Relaxed point defects in C4N5S3 (P21/c)

Each is one defect in a periodic cell, named by the atoms that it adds and removes. Nearby atoms may have rearranged, and its site needn't be the most stable one. Unless it was free, the lattice is the bulk crystal's, which may come from another functional.

One interstitial H atom (C32HN40S24, charge +1), loosely relaxed in r2SCAN+rVV10:
97
Lattice="4.568 0 -8.312 0 11.6241 0 8.5315 0 8.3018" pbc="T T T"
N 3.611 6.443 -5.713
N 6.637 1.463 -5.589
S 3.125 3.192 -5.587
N 6.544 5.315 -5.586
C 7.074 10.799 -5.53
C 3.531 0.561 -5.43
S 6.856 6.846 -5.229
S 3.94 7.884 -5.115
N 7.392 9.634 -4.923
N 3.87 11.017 -4.866
C 6.99 0.432 -4.809
C 3.503 1.798 -4.654
C 7.651 9.766 -3.628
C 4.13 11.091 -3.555
N 7.246 0.553 -3.5
N 3.736 1.879 -3.355
S 7.155 3.672 -3.176
S 4.248 4.741 -2.896
C 7.601 11.032 -2.899
C 4.046 0.698 -2.783
N 4.479 10.025 -2.821
N 4.583 6.322 -2.705
S 8.065 8.414 -2.661
N 7.519 5.127 -2.614
N 1.353 10.994 -1.638
N 7.93 11.009 -1.603
N 4.314 0.517 -1.481
N 10.848 0.57 -1.473
S 7.36 2.575 -1.449
S 0.921 2.685 -1.435
N 4.364 4.221 -1.366
N 10.937 4.255 -1.365
C 4.828 6.509 -1.401
C 11.341 6.562 -1.357
C 7.82 5.202 -1.31
S 4.632 10.563 -1.301
S 11.176 10.619 -1.272
C 1.291 5.321 -1.241
S 1.645 9.515 -1.099
S 8.287 9.586 -0.972
N 5.14 7.689 -0.824
N 11.628 7.736 -0.767
N 8.169 6.369 -0.749
C 4.709 5.282 -0.624
C 11.26 5.315 -0.604
N 1.609 6.501 -0.638
C 7.75 3.975 -0.523
C 1.267 4.075 -0.483
C 5.354 7.611 0.478
C 11.846 7.638 0.534
C 8.391 6.306 0.568
N 4.93 5.213 0.695
N 11.497 5.225 0.708
C 1.839 6.385 0.656
N 7.959 3.905 0.78
N 1.47 3.981 0.82
S 4.842 2.049 0.997
S 11.408 2.085 0.995
S 1.903 0.871 1.229
S 8.471 1.139 1.261
C 5.283 6.377 1.26
C 11.816 6.39 1.288
N 8.733 7.376 1.301
H 2.27 8.387 1.277
C 8.277 5.084 1.351
C 1.753 5.154 1.417
S 5.735 9.005 1.417
N 8.772 11.178 1.429
N 2.172 7.394 1.495
S 12.197 9.028 1.488
N 2.227 10.915 1.478
N 5.18 0.605 1.594
N 11.729 0.632 1.578
N 5.588 6.451 2.562
S 5.069 3.18 2.707
N 8.526 5.275 2.656
C 9.035 10.982 2.726
N 8.624 1.659 2.788
S 8.858 6.854 2.829
C 5.509 0.552 2.889
S 5.944 7.897 3.142
N 9.333 9.79 3.281
C 8.962 0.584 3.513
N 5.859 11.015 3.467
C 5.461 1.798 3.649
C 9.565 9.855 4.578
N 9.226 0.643 4.825
C 6.113 11.111 4.777
N 5.693 1.9 4.948
S 9.212 3.815 5.159
S 6.232 4.813 5.441
C 9.55 11.086 5.372
C 6.014 0.73 5.534
S 9.929 8.435 5.478
N 6.468 10.058 5.529
N 6.527 6.39 5.645
N 9.516 5.269 5.771

One interstitial H atom (C32HN40S24, charge -1), loosely relaxed in r2SCAN+rVV10:
97
Lattice="4.568 0 -8.312 0 11.6241 0 8.5315 0 8.3018" pbc="T T T"
N 3.647 6.527 -5.764
S 3.092 3.252 -5.57
N 6.548 5.194 -5.6
C 3.55 0.63 -5.455
N 6.64 1.459 -5.461
C 7.094 10.797 -5.494
S 6.919 6.764 -5.417
S 4.007 7.983 -5.196
N 7.424 9.613 -4.926
N 3.907 11.082 -4.905
C 6.992 0.397 -4.724
C 3.498 1.853 -4.659
C 7.649 9.693 -3.63
C 4.16 11.142 -3.592
N 7.231 0.469 -3.402
N 3.741 1.923 -3.361
S 7.147 3.627 -3.127
S 4.219 4.847 -2.93
N 4.511 10.063 -2.877
C 4.072 0.739 -2.805
C 7.583 10.924 -2.84
N 4.582 6.417 -2.728
S 1.512 8.337 -2.694
S 8.035 8.289 -2.715
N 7.516 5.077 -2.543
N 1.418 10.913 -1.571
N 4.348 0.539 -1.507
N 10.906 0.645 -1.511
N 7.879 10.843 -1.538
S 0.788 2.519 -1.384
S 7.326 2.517 -1.398
N 4.335 4.312 -1.405
N 10.912 4.298 -1.367
C 4.836 6.586 -1.426
C 11.4 6.581 -1.411
S 4.68 10.577 -1.354
S 11.248 10.69 -1.351
C 1.264 5.144 -1.244
C 7.83 5.138 -1.245
S 8.248 9.378 -0.97
S 1.763 9.461 -0.978
N 5.184 7.758 -0.848
N 11.734 7.76 -0.847
C 4.701 5.362 -0.662
N 1.628 6.308 -0.684
N 8.197 6.297 -0.673
C 11.273 5.359 -0.634
C 1.181 3.916 -0.458
C 7.752 3.903 -0.47
C 5.399 7.666 0.447
C 11.943 7.683 0.454
C 1.858 6.237 0.635
C 8.434 6.212 0.644
N 4.928 5.281 0.66
N 11.505 5.288 0.684
N 1.383 3.838 0.844
N 7.974 3.81 0.827
H 5.179 0.185 0.949
S 11.389 2.169 0.99
S 4.829 2.492 0.964
C 5.307 6.438 1.234
C 11.868 6.454 1.241
S 1.89 0.921 1.329
S 8.443 0.905 1.29
C 1.724 5.016 1.41
C 8.314 4.982 1.406
N 2.228 7.295 1.369
N 8.796 7.264 1.39
S 5.858 9.045 1.374
S 12.337 9.083 1.375
N 2.262 10.97 1.519
N 8.791 10.954 1.502
N 11.761 0.712 1.554
N 5.131 0.947 1.612
N 5.616 6.503 2.53
N 8.575 5.148 2.708
N 8.617 1.462 2.808
S 5.109 3.425 2.79
C 9.079 10.8 2.798
C 5.49 0.771 2.903
S 8.931 6.719 2.909
S 5.988 7.95 3.124
N 9.411 9.625 3.38
N 5.826 11.221 3.401
C 8.988 0.413 3.553
C 5.461 1.987 3.683
C 9.653 9.725 4.672
C 6.103 11.254 4.731
N 9.254 0.505 4.866
N 5.709 2.039 4.969
S 9.131 3.618 5.185
S 6.219 4.825 5.418
N 6.46 10.177 5.43
C 9.612 10.97 5.439
C 6.035 0.839 5.516
N 6.578 6.397 5.6
N 9.491 5.072 5.758

One interstitial H atom (C32HN40S24, atomic moments summing to 0.7 μB), loosely relaxed in r2SCAN+rVV10:
97
Lattice="4.568 0 -8.312 0 11.6241 0 8.5315 0 8.3018" pbc="T T T"
N 3.649 6.484 -5.756
S 3.082 3.223 -5.555
N 6.542 5.227 -5.61
N 6.639 1.488 -5.484
C 7.095 10.824 -5.523
C 3.54 0.599 -5.435
S 6.901 6.799 -5.428
S 4.008 7.931 -5.176
N 7.422 9.64 -4.959
N 3.9 11.052 -4.885
C 6.996 0.423 -4.75
C 3.488 1.824 -4.642
C 7.649 9.717 -3.663
C 4.154 11.113 -3.574
N 7.244 0.493 -3.431
N 3.726 1.894 -3.342
S 7.142 3.672 -3.142
S 4.237 4.823 -2.909
N 4.51 10.035 -2.859
C 7.593 10.948 -2.874
C 4.056 0.711 -2.786
N 4.59 6.394 -2.707
S 8.022 8.308 -2.749
S 1.517 8.361 -2.723
N 7.499 5.117 -2.558
N 1.414 10.93 -1.583
N 7.893 10.866 -1.57
N 4.327 0.51 -1.486
N 10.923 0.623 -1.49
S 0.807 2.557 -1.411
S 7.364 2.553 -1.422
N 4.355 4.279 -1.388
N 10.914 4.269 -1.365
C 4.842 6.561 -1.403
C 11.396 6.557 -1.402
C 1.265 5.18 -1.257
C 7.823 5.18 -1.261
S 4.654 10.548 -1.334
S 11.259 10.667 -1.318
S 8.241 9.403 -1.01
S 1.763 9.48 -1.004
N 5.175 7.733 -0.819
N 11.72 7.736 -0.832
N 1.626 6.343 -0.694
N 8.177 6.342 -0.692
C 4.715 5.33 -0.643
C 11.272 5.329 -0.63
C 1.191 3.948 -0.476
C 7.764 3.943 -0.49
C 5.39 7.637 0.479
C 11.93 7.652 0.47
C 1.857 6.27 0.623
C 8.417 6.263 0.622
N 4.948 5.244 0.676
N 11.505 5.253 0.687
N 1.393 3.867 0.828
N 7.981 3.855 0.811
H 5.167 0.105 0.984
S 11.386 2.133 1.009
S 4.859 2.426 0.97
C 11.863 6.417 1.249
S 1.903 0.956 1.308
S 8.464 0.96 1.294
C 5.314 6.401 1.255
C 1.724 5.045 1.397
C 8.302 5.031 1.388
N 2.222 7.329 1.358
N 8.772 7.321 1.365
S 5.817 9.013 1.422
S 12.314 9.045 1.403
N 2.26 11.004 1.489
N 8.8 11.007 1.486
N 11.746 0.678 1.574
N 5.145 0.884 1.632
N 5.63 6.461 2.551
N 8.555 5.207 2.693
N 8.621 1.507 2.812
S 5.104 3.37 2.789
C 9.08 10.84 2.785
C 5.509 0.724 2.924
S 8.896 6.781 2.884
S 6.002 7.896 3.155
N 9.41 9.663 3.358
N 5.846 11.177 3.429
C 8.986 0.45 3.55
C 5.478 1.947 3.695
C 9.651 9.755 4.653
C 6.121 11.219 4.76
N 9.25 0.532 4.861
N 5.727 2.007 4.981
S 9.122 3.665 5.166
S 6.232 4.8 5.422
C 9.607 10.993 5.426
C 6.052 0.811 5.535
N 6.477 10.146 5.465
N 6.579 6.375 5.606
N 9.483 5.111 5.747
